Relaxed structures from a DFT study of these cases:
- a Si dangling bond (backed by two Si and one O) near the interface of HfO2/SiO2 on Si(001)
- a Si dangling bond (backed by two Si and one O) with added F near the interface of HfO2/SiO2 on Si(001)

They can include metastable forms and reference structures, such as a clean host or a free molecule. Learned potentials proposed many of the starting structures, and made any amorphous part.

A periodic cell (FH4Hf33O130Si122, net moment 1 μB), relaxed in r2SCAN:
290
Lattice="10.8885 0 0 0 10.8885 0 1.0762 -0.3654 37.9438" pbc="T T T"
O 2.862 2.743 0.116
O 8.326 8.121 0.161
Si 9.468 9.277 0.228
Si 4.043 3.867 0.255
Si 2.014 7.058 0.348
Si 1.602 1.745 0.393
Si 4.114 9.398 0.389
Si 7.522 1.808 0.541
Si 7.211 6.979 0.466
Si 9.197 3.59 0.578
Si 0.25 8.158 1.514
Si 2.837 0.063 1.592
Si 5.685 2.794 1.626
Si 8.494 0.027 1.686
Si 3.041 5.473 1.696
Si 5.646 8.207 1.717
Si 0.113 2.775 1.836
Si 8.323 5.397 1.771
Si 4.282 1.394 2.949
Si 1.578 4.169 3.046
Si 9.799 6.806 2.97
Si 1.531 9.542 2.967
Si 7.045 9.586 3.02
Si 6.937 4.119 3.127
Si 4.356 6.815 3.097
Si 9.793 1.296 3.163
Si 8.413 8.176 4.348
Si 5.635 0.041 4.362
Si 8.361 2.715 4.406
Si 2.944 2.752 4.367
Si 0.226 5.495 4.42
Si 2.92 8.203 4.351
Si 5.661 5.484 4.513
Si 0.263 10.844 4.48
Si 6.99 1.384 5.749
Si 9.744 4.087 5.742
Si 1.591 6.853 5.747
Si 4.282 9.555 5.728
Si 1.615 1.381 5.773
Si 4.27 4.098 5.79
Si 7.073 6.851 5.781
Si 9.743 9.505 5.785
Si 2.96 0.029 7.149
Si 8.374 0.038 7.096
Si 0.224 2.737 7.122
Si 5.653 2.74 7.137
Si 2.92 5.487 7.133
Si 8.433 5.453 7.147
Si 0.248 8.173 7.144
Si 5.663 8.232 7.12
Si 4.312 1.396 8.511
Si 9.734 1.372 8.471
Si 1.578 4.113 8.481
Si 7.013 4.089 8.494
Si 4.3 6.824 8.486
Si 9.834 6.802 8.511
Si 1.581 9.548 8.493
Si 7.018 9.635 8.481
F 7.165 6.959 8.652
Si 11.03 -0.046 9.845
Si 2.946 2.775 9.846
Si 8.251 8.061 9.768
Si 5.687 0.063 9.88
Si 8.351 2.707 9.857
Si 5.649 5.448 9.901
Si 11.135 5.441 9.895
Si 2.95 8.186 9.861
Si 1.549 1.362 11.062
Si 9.684 4.098 11.193
Si 1.593 6.83 11.233
Si 4.364 9.536 11.197
Si 9.634 9.466 11.204
Si 7.032 1.367 11.304
Si 4.307 4.093 11.277
Si 6.971 6.804 11.322
Si 2.959 0.08 12.413
Si 11.058 2.653 12.435
Si 8.347 5.448 12.633
Si 2.964 5.512 12.623
Si 11.085 8.186 12.573
Si 8.338 -0.062 12.69
Si 5.672 2.729 12.68
Si 5.667 8.194 12.686
Si 1.519 4.041 13.715
Si 1.661 9.596 13.752
Si 4.274 1.305 13.942
Si 9.782 1.315 13.92
Si 9.746 6.818 13.959
Si 7.01 4.103 14.063
Si 4.236 6.92 14.073
Si 6.999 9.502 14.185
Si 2.615 2.518 15.076
Si 10.942 5.175 15.101
Si 0.554 0.182 15.177
Si 8.734 2.949 15.213
Si 3.266 8.772 15.25
Si 5.847 5.767 15.331
Si 5.085 10.407 15.275
Si 8.238 7.85 15.48
O 1.56 1.391 15.624
O 9.846 4.072 15.699
O 7.058 6.765 15.781
H 0.857 5.779 16.186
O 3.047 3.339 16.412
O 8.198 2.163 16.544
O 11.189 10.248 16.579
H 5.34 -0.036 16.676
O 5.098 5.42 16.737
O 2.474 8.649 16.713
O 8.899 8.104 16.972
Si 1.268 9.363 17.558
O 6.48 3.561 17.874
Si 7.858 2.72 18.025
Si 2.588 3.383 17.963
O 10.024 5.915 17.994
O 1.065 3.977 18.094
Si 5.311 4.649 18.131
Si 9.775 7.504 18.209
O 11.21 8.249 18.25
O 9.22 3.476 18.524
O 2.68 1.894 18.563
O 3.827 4.204 18.648
Si 10.498 4.501 18.657
O 1.949 10.263 18.717
O 7.424 1.523 18.994
O 5.947 5.57 19.301
Si 2.067 0.77 19.532
O 8.989 7.735 19.639
O 0.571 1.305 19.899
O 6.669 10.077 19.989
O 10.723 4.763 20.227
Si 7.533 0.552 20.265
O 9.133 0.271 20.427
Si 6.383 5.193 20.816
O 2.935 0.595 20.879
Si 10.388 1.048 21.056
O 7.827 4.538 21.092
Si 9.191 7.998 21.23
Hf 5.995 8.809 21.319
O 5.28 4.16 21.444
O 6.379 6.669 21.514
O 10.362 8.963 21.581
O 7.088 1.208 21.663
O 3.249 5.765 21.663
Hf 9.715 4.475 21.833
O 10.025 2.428 21.904
O 4.142 8.239 21.88
O 9.321 6.591 22.089
O 1.543 7.704 22.149
O 7.853 8.579 22.062
O 2.844 3.151 22.172
Si 3.883 4.373 22.196
O 11.037 0.29 22.336
Si 3.007 7.193 22.368
O 5.384 10.288 22.58
Hf 3.146 1.042 22.792
O 11.289 4.824 23.148
Hf 0.686 9.242 23.121
Hf 7.578 6.646 23.336
O 2.577 9.963 23.288
Hf 6.574 0.854 23.545
O 4.901 1.969 23.587
O 1.585 1.819 23.736
O 6.465 5.017 23.819
O 3.833 4.61 23.853
Hf 10.429 1.546 23.959
O 8.404 1.991 24.012
O 8.855 4.873 23.954
O 3.34 7.216 24.044
O 5.873 7.625 24.039
Hf 4.43 9.201 24.126
Hf 1.84 3.834 24.174
Hf 10.425 6.041 24.733
O 11.457 7.836 24.657
O 10.627 10.606 24.731
O 8.725 7.462 24.79
O 6.214 10.151 24.895
Hf 7.499 3.615 25.011
Hf 5.034 5.932 24.982
O 3.712 0.344 25.054
O 10.994 3.081 25.257
O 1.374 5.487 25.468
O 6.576 1.676 25.552
Hf 4.537 2.208 25.722
O 2.712 3.017 25.899
O 5.583 4.019 25.929
Hf 2.151 7.324 26.006
O 3.71 8.779 26.028
O 6.695 6.278 26.32
O 3.754 6.03 26.505
O 8.595 9.777 26.522
O 9.784 6.001 26.607
Hf 6.81 -0.24 26.759
O 1.448 0.781 26.843
Hf 8.291 7.594 26.783
Hf 10.514 10.425 26.785
O 7.991 3.764 26.904
O 1.274 9.125 26.864
Hf 3.013 10.481 26.9
O 9.917 1.458 27.028
Hf 0.932 2.72 27.154
O 4.684 0.894 27.35
O 6.487 8.818 27.553
Hf 6.503 4.92 27.888
O 9.966 7.952 28.016
O 1.94 6.91 28.067
O 7.261 1.136 28.192
O 10.383 3.918 28.198
O 2.234 3.797 28.315
Hf 8.87 2.5 28.373
O 4.898 3.671 28.448
Hf 3.372 5.477 28.488
O 8.016 6.178 28.545
Hf 9.948 5.859 28.745
O 5.218 6.392 28.844
O 2.764 9.726 28.86
O 10.613 10.34 28.869
Hf 0.828 8.518 28.97
Hf 5.591 1.884 29.199
O 0.919 1.872 29.34
O 7.292 3.475 29.398
Hf 5.758 8.332 29.383
O 5.402 10.488 29.654
O 3.721 1.511 29.891
O 11.064 6.941 30.106
Hf 2.35 2.974 30.194
O 9.273 1.887 30.268
O 2.899 5.117 30.375
O 7.374 8.21 30.36
Hf 3.597 10.368 30.514
Hf 10.893 0.495 30.578
O 9.53 4.671 30.731
O 4.395 8.474 30.881
O 0.917 9.367 30.877
O 5.844 2.505 31.229
Hf 7.922 3.25 31.387
O 1.936 0.863 31.597
O 1.047 3.692 31.646
Si 10.569 4.509 31.949
Si 7.704 8.409 31.929
O 3.495 3.384 32.063
O 7.064 4.934 32.062
Hf 11.158 7.871 32.126
O 2.388 7.215 32.248
O 9.165 7.847 32.191
O 9.874 0.097 32.268
O 7.454 9.957 32.302
Si 4.824 2.6 32.502
Hf 2.506 5.188 32.451
O 7.8 1.711 32.62
O 11.228 5.819 32.614
O 6.494 7.595 32.746
O 3.201 9.841 32.69
Si 8.4 0.251 32.911
O 4.252 1.118 32.875
O 4.717 5.948 32.934
Hf 4.049 7.957 32.947
Si 2.737 0.478 32.984
O 9.749 3.597 33.052
Si 6.367 5.942 33.08
O 5.437 3.317 33.832
O 11.192 8.726 33.913
O 1.916 0.78 34.306
O 2.429 5.204 34.413
O 8.254 0.07 34.535
O 7.18 5.838 34.492
Si 9.973 3.444 34.713
O 3.406 7.625 34.805
O 11.499 2.888 35.051
O 8.777 2.518 35.242
O 9.25 7.472 35.222
O 3.479 2.545 35.312
O 9.632 4.919 35.266
Si 10.747 8.144 35.342
Si 1.948 1.963 35.426
Si 5.106 2.802 35.359
Si 2.433 6.46 35.428
Si 7.803 1.247 35.545
O 6.189 1.574 35.511
Si 8.479 6.065 35.454
O 11.814 6.987 35.717
O 5.436 3.817 36.594
O 10.802 9.235 36.577
O 1.857 1.278 36.893
O 2.865 5.895 36.891
O 8.154 0.787 37.044
O 7.858 5.999 36.955
H 5.835 9.604 37.12
H 10.763 3.647 37.194
O 4.11 7.894 37.858

A periodic cell (FH4Hf33O130Si122, net moment 1 μB), relaxed in r2SCAN:
290
Lattice="10.8885 0 0 0 10.8885 0 1.0762 -0.3654 37.9438" pbc="T T T"
O 2.852 2.744 0.12
O 8.323 8.124 0.173
Si 9.464 9.283 0.237
Si 4.031 3.871 0.26
Si 2.008 7.058 0.347
Si 1.591 1.746 0.395
Si 4.106 9.397 0.38
Si 7.514 1.812 0.537
Si 7.201 6.986 0.469
Si 9.186 3.592 0.57
Si 0.251 8.162 1.518
Si 2.829 0.058 1.583
Si 5.677 2.797 1.622
Si 8.486 0.038 1.693
Si 3.026 5.475 1.701
Si 5.635 8.215 1.717
Si 0.098 2.78 1.833
Si 8.31 5.396 1.764
Si 4.273 1.393 2.933
Si 1.56 4.167 3.046
Si 9.786 6.807 2.955
Si 1.533 9.545 2.979
Si 7.04 9.589 3.019
Si 6.924 4.123 3.129
Si 4.343 6.822 3.098
Si 9.78 1.313 3.178
Si 5.635 0.058 4.348
Si 2.931 2.741 4.348
Si 8.415 8.179 4.338
Si 8.344 2.728 4.434
Si 0.201 5.501 4.409
Si 2.916 8.204 4.38
Si 0.257 -0.037 4.481
Si 5.643 5.485 4.508
Si 4.284 9.598 5.73
Si 1.606 1.388 5.77
Si 6.978 1.376 5.773
Si 4.227 4.089 5.775
Si 9.736 4.11 5.768
Si 1.534 6.863 5.752
Si 7.065 6.877 5.776
Si 9.733 9.512 5.774
Si 8.372 0.015 7.106
Si 0.211 2.733 7.127
Si 5.638 2.739 7.141
Si 2.826 5.474 7.113
Si 5.674 8.297 7.112
Si 2.945 0.037 7.156
Si 8.396 5.464 7.164
Si 11.087 8.18 7.159
F 5.526 5.618 7.343
Si 4.439 6.682 8.357
Si 9.741 1.349 8.467
Si 4.322 1.383 8.52
Si 1.54 4.114 8.498
Si 7.016 4.076 8.533
Si 9.752 6.813 8.532
Si 1.608 9.504 8.492
Si 7.042 9.584 8.508
Si 11.084 -0.038 9.83
Si 2.966 2.795 9.841
Si 3.021 8.117 9.806
Si 5.696 0.035 9.887
Si 8.376 2.685 9.869
Si 11.1 5.453 9.901
Si 8.366 8.177 9.881
Si 5.674 5.426 9.984
Si 1.582 1.374 11.072
Si 9.697 4.082 11.207
Si 1.619 6.83 11.203
Si 4.358 9.508 11.181
Si 7.04 1.354 11.304
Si 4.318 4.084 11.328
Si 7.016 6.825 11.274
Si 9.718 9.529 11.268
Si 2.982 0.073 12.411
Si 11.081 2.651 12.447
Si 2.962 5.515 12.629
Si 8.368 5.455 12.615
Si 11.127 8.165 12.587
Si 8.341 -0.048 12.715
Si 5.691 2.71 12.697
Si 5.69 8.195 12.66
Si 1.537 4.037 13.733
Si 1.682 9.6 13.756
Si 9.8 1.321 13.934
Si 4.291 1.29 13.955
Si 9.762 6.812 13.961
Si 7.024 4.115 14.053
Si 4.26 6.918 14.06
Si 7.012 9.485 14.187
Si 2.633 2.51 15.085
Si 10.956 5.174 15.109
Si 0.569 0.178 15.183
Si 8.743 2.961 15.213
Si 3.286 8.766 15.248
Si 5.857 5.765 15.331
Si 5.103 10.394 15.282
Si 8.252 7.842 15.481
O 1.575 1.385 15.634
O 9.857 4.076 15.709
O 7.073 6.757 15.786
H 0.868 5.788 16.191
O 3.064 3.329 16.422
O 8.192 2.175 16.536
O 11.204 10.236 16.579
H 5.367 -0.056 16.683
O 5.104 5.42 16.735
O 2.49 8.639 16.71
O 8.915 8.102 16.97
Si 1.286 9.353 17.557
O 6.481 3.563 17.882
Si 7.859 2.722 18.024
Si 2.594 3.381 17.97
O 10.03 5.912 17.996
O 1.069 3.974 18.093
Si 5.313 4.653 18.133
Si 9.788 7.502 18.21
O 11.226 8.241 18.25
O 9.224 3.473 18.522
O 2.686 1.895 18.575
O 3.83 4.21 18.652
Si 10.502 4.497 18.658
O 1.966 10.259 18.712
O 7.428 1.519 18.988
O 5.949 5.577 19.301
Si 2.072 0.764 19.536
O 8.999 7.737 19.637
O 0.571 1.291 19.896
O 6.667 10.078 19.989
O 10.727 4.758 20.227
Si 7.531 0.552 20.264
O 9.13 0.271 20.431
Si 6.385 5.196 20.816
O 2.936 0.589 20.884
Si 10.389 1.045 21.056
O 7.829 4.539 21.088
Si 9.195 7.999 21.23
Hf 5.996 8.809 21.321
O 5.282 4.163 21.444
O 6.381 6.67 21.515
O 10.365 8.964 21.583
O 7.084 1.212 21.66
O 3.25 5.766 21.664
Hf 9.717 4.475 21.833
O 10.028 2.428 21.901
O 4.142 8.24 21.878
O 9.323 6.591 22.087
O 7.856 8.58 22.06
O 2.847 3.151 22.172
Si 3.885 4.374 22.196
O 1.544 7.704 22.151
O 11.038 0.29 22.338
Si 3.009 7.194 22.369
O 5.386 10.289 22.581
Hf 3.147 1.043 22.797
O 11.289 4.825 23.148
Hf 0.688 9.243 23.124
Hf 7.58 6.648 23.337
O 2.579 9.963 23.291
Hf 6.575 0.857 23.544
O 4.902 1.971 23.587
O 1.585 1.821 23.737
O 6.466 5.019 23.819
O 3.835 4.611 23.853
Hf 10.43 1.548 23.959
O 8.404 1.993 24.01
O 8.856 4.875 23.953
O 3.342 7.218 24.045
O 5.875 7.628 24.037
Hf 4.432 9.203 24.128
Hf 1.841 3.836 24.176
Hf 10.426 6.042 24.735
O 11.458 7.837 24.659
O 10.627 10.608 24.732
O 8.727 7.464 24.79
O 6.214 10.155 24.896
Hf 7.499 3.617 25.011
Hf 5.035 5.935 24.982
O 3.711 0.348 25.054
O 10.993 3.083 25.258
O 1.375 5.489 25.469
O 6.577 1.68 25.551
Hf 4.538 2.211 25.723
O 2.712 3.019 25.9
O 5.583 4.022 25.928
Hf 2.151 7.326 26.008
O 3.71 8.782 26.03
O 6.694 6.282 26.32
O 3.755 6.033 26.505
O 8.594 9.78 26.523
O 9.784 6.003 26.608
Hf 6.81 -0.236 26.761
O 1.447 0.784 26.844
Hf 8.291 7.597 26.784
Hf 10.513 10.428 26.787
O 7.991 3.767 26.904
O 1.274 9.129 26.864
Hf 3.012 10.484 26.901
O 9.915 1.461 27.029
Hf 0.931 2.723 27.156
O 4.684 0.897 27.35
O 6.486 8.822 27.554
Hf 6.503 4.925 27.888
O 9.966 7.955 28.016
O 1.94 6.913 28.067
O 7.259 1.141 28.193
O 10.383 3.922 28.2
O 2.233 3.8 28.316
Hf 8.869 2.504 28.374
O 4.897 3.675 28.447
Hf 3.372 5.479 28.488
O 8.016 6.182 28.545
Hf 9.948 5.863 28.747
O 5.217 6.395 28.844
O 2.763 9.73 28.861
O 10.611 10.343 28.869
Hf 0.828 8.521 28.972
Hf 5.589 1.888 29.201
O 0.916 1.875 29.34
O 7.29 3.479 29.398
Hf 5.754 8.336 29.384
O 5.4 10.494 29.655
O 3.718 1.516 29.891
O 11.062 6.946 30.107
Hf 2.346 2.978 30.196
O 9.271 1.892 30.269
O 2.897 5.121 30.375
O 7.371 8.212 30.36
Hf 3.596 10.373 30.515
Hf 10.89 0.499 30.579
O 9.527 4.678 30.731
O 4.392 8.48 30.882
O 0.914 9.372 30.879
O 5.84 2.512 31.23
Hf 7.918 3.256 31.388
O 1.933 0.869 31.597
O 1.042 3.699 31.645
Si 10.565 4.516 31.95
Si 7.7 8.413 31.929
O 3.49 3.389 32.064
O 7.059 4.939 32.061
Hf 11.154 7.878 32.13
O 2.383 7.222 32.249
O 9.161 7.852 32.192
O 9.869 0.1 32.268
O 7.449 9.961 32.299
Si 4.819 2.607 32.504
Hf 2.502 5.194 32.451
O 7.796 1.716 32.617
O 11.224 5.825 32.615
O 6.489 7.6 32.747
O 3.197 9.846 32.69
Si 8.395 0.255 32.91
O 4.248 1.123 32.875
O 4.711 5.953 32.934
Hf 4.043 7.962 32.949
Si 2.733 0.484 32.985
O 9.743 3.605 33.052
Si 6.361 5.947 33.08
O 5.431 3.324 33.834
O 11.186 8.733 33.917
O 1.91 0.786 34.305
O 2.422 5.208 34.412
O 8.246 0.074 34.533
O 7.173 5.843 34.492
Si 9.966 3.45 34.714
O 3.399 7.628 34.805
O 11.492 2.893 35.049
O 8.771 2.521 35.241
O 9.244 7.479 35.223
O 3.472 2.55 35.312
O 9.623 4.924 35.268
Si 10.74 8.151 35.346
Si 1.94 1.968 35.427
Si 5.099 2.808 35.362
Si 2.425 6.463 35.428
Si 7.796 1.251 35.544
O 6.183 1.579 35.512
Si 8.471 6.072 35.456
O 11.806 6.992 35.717
O 5.424 3.822 36.598
O 10.794 9.239 36.583
O 1.848 1.284 36.893
O 2.853 5.894 36.891
O 8.148 0.787 37.041
O 7.849 6.012 36.955
H 5.827 9.604 37.111
H 10.756 3.646 37.188
O 4.11 7.885 37.849

A periodic cell (FH4Hf33O130Si122, net moment 1 μB), relaxed in r2SCAN:
290
Lattice="10.8885 0 0 0 10.8885 0 1.0762 -0.3654 37.9438" pbc="T T T"
O 2.849 2.759 0.107
O 8.309 8.133 0.159
Si 9.454 9.289 0.229
Si 4.03 3.884 0.253
Si 2.001 7.071 0.349
Si 1.59 1.759 0.389
Si 4.098 9.409 0.384
Si 7.51 1.817 0.541
Si 7.185 6.996 0.458
Si 9.181 3.596 0.574
Si 0.236 8.172 1.508
Si 2.823 0.077 1.578
Si 5.673 2.814 1.614
Si 8.485 0.04 1.689
Si 8.287 5.404 1.749
Si 3.026 5.487 1.694
Si 5.628 8.223 1.714
Si 0.1 2.785 1.829
Si 4.265 1.421 2.925
Si 9.753 6.82 2.936
Si 1.556 4.185 3.042
Si 1.524 9.559 2.964
Si 7.028 9.601 3.018
Si 6.926 4.124 3.133
Si 4.34 6.83 3.1
Si 9.782 1.317 3.173
Si 5.622 0.082 4.326
Si 2.93 2.766 4.345
Si 2.905 8.217 4.347
Si 8.399 8.188 4.334
Si 8.347 2.727 4.422
Si 0.164 5.512 4.37
Si 0.258 -0.028 4.475
Si 5.646 5.491 4.508
Si 1.502 6.878 5.693
Si 4.279 9.6 5.701
Si 1.615 1.401 5.768
Si 6.973 1.388 5.763
Si 4.256 4.103 5.78
Si 9.732 4.111 5.758
Si 7.069 6.849 5.782
Si 9.724 9.518 5.772
Si 2.819 5.484 7.008
Si 5.692 8.277 7.041
Si 2.953 0.038 7.138
Si 8.359 0.016 7.098
Si 5.63 2.744 7.135
Si 0.228 2.753 7.12
Si 11.086 8.183 7.139
Si 8.405 5.47 7.158
Si 3.903 7.232 8.079
Si 4.323 1.38 8.518
Si 9.732 1.37 8.46
Si 7.079 4.023 8.489
Si 1.588 4.134 8.486
Si 9.762 6.819 8.529
Si 1.532 9.585 8.477
Si 7.038 9.555 8.499
F 4.785 6.037 9.23
Si 11.045 0.006 9.84
Si 2.986 2.787 9.839
Si 5.705 0.026 9.87
Si 8.395 2.676 9.879
Si 11.116 5.451 9.883
Si 8.385 8.174 9.872
Si 2.878 8.278 9.876
Si 5.925 5.166 10.152
Si 1.594 1.378 11.085
Si 9.725 4.077 11.211
Si 1.615 6.811 11.223
Si 4.376 9.532 11.207
Si 7.053 1.329 11.309
Si 7.088 6.817 11.306
Si 9.724 9.522 11.28
Si 4.354 3.975 11.399
Si 3.003 0.082 12.426
Si 11.095 2.645 12.448
Si 8.419 5.437 12.643
Si 3.006 5.498 12.61
Si 5.692 8.163 12.647
Si 11.137 8.156 12.595
Si 8.352 -0.066 12.717
Si 5.73 2.638 12.762
Si 1.564 4.03 13.723
Si 1.693 9.6 13.759
Si 9.807 1.313 13.937
Si 4.301 1.259 14.013
Si 9.79 6.81 13.994
Si 7.054 4.101 14.073
Si 4.271 6.898 14.063
Si 7.017 9.46 14.176
Si 2.641 2.503 15.095
Si 10.995 5.166 15.118
Si 0.574 0.173 15.18
Si 8.775 2.954 15.222
Si 3.283 8.741 15.245
Si 5.868 5.75 15.332
Si 5.109 10.343 15.301
Si 8.259 7.832 15.486
O 1.569 1.389 15.636
O 9.903 4.058 15.713
O 7.08 6.746 15.788
H 0.911 5.768 16.203
O 3.054 3.338 16.427
O 8.219 2.17 16.545
O 11.209 10.229 16.576
H 5.393 -0.133 16.706
O 5.108 5.41 16.733
O 2.484 8.615 16.705
O 8.911 8.105 16.976
Si 1.289 9.345 17.554
O 6.489 3.556 17.871
Si 7.868 2.719 18.027
Si 2.596 3.38 17.978
O 10.035 5.913 17.989
O 1.073 3.975 18.111
Si 5.321 4.644 18.132
Si 9.787 7.501 18.213
O 11.224 8.242 18.255
O 9.226 3.478 18.532
O 2.688 1.89 18.574
O 3.838 4.202 18.655
Si 10.505 4.502 18.665
O 1.978 10.253 18.702
O 7.431 1.517 18.99
O 5.958 5.568 19.299
Si 2.075 0.756 19.532
O 8.998 7.731 19.64
O 0.571 1.277 19.889
O 6.665 10.076 19.989
O 10.724 4.774 20.232
Si 7.531 0.549 20.265
O 9.13 0.266 20.434
Si 6.386 5.192 20.818
O 2.936 0.583 20.882
Si 10.392 1.04 21.054
O 7.828 4.535 21.094
Si 9.194 7.996 21.233
Hf 5.994 8.808 21.321
O 5.28 4.161 21.443
O 6.38 6.668 21.513
O 10.363 8.963 21.584
O 7.083 1.21 21.66
O 3.248 5.764 21.663
Hf 9.716 4.473 21.837
O 10.033 2.426 21.895
O 4.14 8.238 21.876
O 9.321 6.589 22.091
O 7.854 8.578 22.061
O 2.845 3.148 22.169
Si 3.883 4.371 22.195
O 1.543 7.702 22.15
O 11.042 0.288 22.337
Si 3.007 7.192 22.368
O 5.384 10.288 22.58
Hf 3.146 1.041 22.795
O 11.288 4.823 23.15
Hf 0.687 9.241 23.124
Hf 7.578 6.647 23.337
O 2.578 9.961 23.29
Hf 6.574 0.856 23.544
O 4.9 1.969 23.585
O 1.585 1.82 23.737
O 6.464 5.018 23.818
O 3.833 4.608 23.852
Hf 10.43 1.547 23.957
O 8.404 1.993 24.006
O 8.855 4.874 23.954
O 3.341 7.215 24.044
O 5.873 7.627 24.036
Hf 4.43 9.202 24.127
Hf 1.839 3.835 24.176
Hf 10.424 6.042 24.735
O 11.456 7.836 24.659
O 10.625 10.608 24.731
O 8.724 7.464 24.789
O 6.212 10.155 24.895
Hf 7.497 3.616 25.01
Hf 5.033 5.933 24.981
O 3.709 0.347 25.052
O 10.992 3.081 25.257
O 6.576 1.68 25.549
O 1.373 5.488 25.469
Hf 4.536 2.211 25.72
O 2.71 3.018 25.901
O 5.581 4.021 25.927
Hf 2.149 7.326 26.008
O 3.708 8.782 26.029
O 6.691 6.283 26.319
O 3.753 6.033 26.505
O 8.591 9.78 26.521
O 9.782 6.004 26.608
Hf 6.808 -0.235 26.759
O 1.444 0.784 26.843
Hf 8.288 7.597 26.783
Hf 10.511 10.429 26.786
O 7.988 3.768 26.902
O 1.271 9.129 26.863
Hf 3.009 10.484 26.899
O 9.912 1.461 27.028
Hf 0.928 2.723 27.156
O 4.681 0.898 27.348
O 6.483 8.824 27.553
Hf 6.5 4.926 27.888
O 9.964 7.956 28.014
O 1.938 6.915 28.067
O 7.256 1.142 28.191
O 10.38 3.922 28.198
O 2.229 3.801 28.315
Hf 8.866 2.504 28.372
O 4.894 3.678 28.447
Hf 3.37 5.479 28.489
O 8.013 6.184 28.544
Hf 9.945 5.863 28.747
O 5.215 6.397 28.844
O 2.76 9.733 28.859
O 10.608 10.344 28.868
Hf 0.825 8.522 28.97
Hf 5.585 1.889 29.199
O 0.912 1.876 29.339
O 7.288 3.481 29.396
Hf 5.751 8.339 29.382
O 5.396 10.497 29.654
O 3.714 1.519 29.889
O 11.06 6.947 30.105
Hf 2.341 2.98 30.196
O 9.267 1.894 30.267
O 2.892 5.122 30.374
O 7.369 8.219 30.357
Hf 3.592 10.376 30.514
Hf 10.886 0.5 30.578
O 9.525 4.68 30.729
O 4.388 8.483 30.88
O 0.911 9.374 30.877
O 5.837 2.512 31.227
Hf 7.915 3.257 31.386
O 1.929 0.871 31.595
O 1.039 3.699 31.647
Si 10.562 4.518 31.949
Si 7.697 8.416 31.927
O 3.487 3.39 32.062
O 7.052 4.942 32.051
Hf 11.151 7.879 32.128
O 2.38 7.223 32.247
O 9.158 7.854 32.188
O 9.866 0.103 32.268
O 7.447 9.964 32.301
Si 4.817 2.608 32.501
Hf 2.5 5.196 32.452
O 7.793 1.719 32.617
O 11.221 5.827 32.614
O 6.483 7.602 32.74
O 3.192 9.849 32.689
Si 8.392 0.259 32.911
O 4.245 1.124 32.871
O 4.706 5.955 32.93
Hf 4.04 7.965 32.947
Si 2.73 0.487 32.983
O 9.736 3.61 33.051
Si 6.357 5.949 33.072
O 5.431 3.326 33.829
O 11.183 8.737 33.912
O 1.906 0.793 34.301
O 2.419 5.214 34.413
O 8.242 0.079 34.535
O 7.171 5.844 34.481
Si 9.961 3.455 34.713
O 3.397 7.633 34.803
O 11.488 2.901 35.045
O 8.767 2.526 35.242
O 9.24 7.483 35.214
O 3.469 2.557 35.304
O 9.618 4.929 35.269
Si 10.736 8.156 35.342
Si 1.937 1.976 35.422
Si 5.096 2.815 35.358
Si 8.465 6.078 35.449
Si 2.422 6.47 35.429
Si 7.792 1.256 35.546
O 6.179 1.586 35.513
O 11.803 6.999 35.715
O 5.422 3.834 36.59
O 10.786 9.246 36.576
O 1.845 1.292 36.888
O 2.851 5.904 36.892
O 7.832 6.025 36.943
O 8.143 0.794 37.044
H 5.825 9.613 37.117
H 10.749 3.649 37.189
O 4.094 7.907 37.849
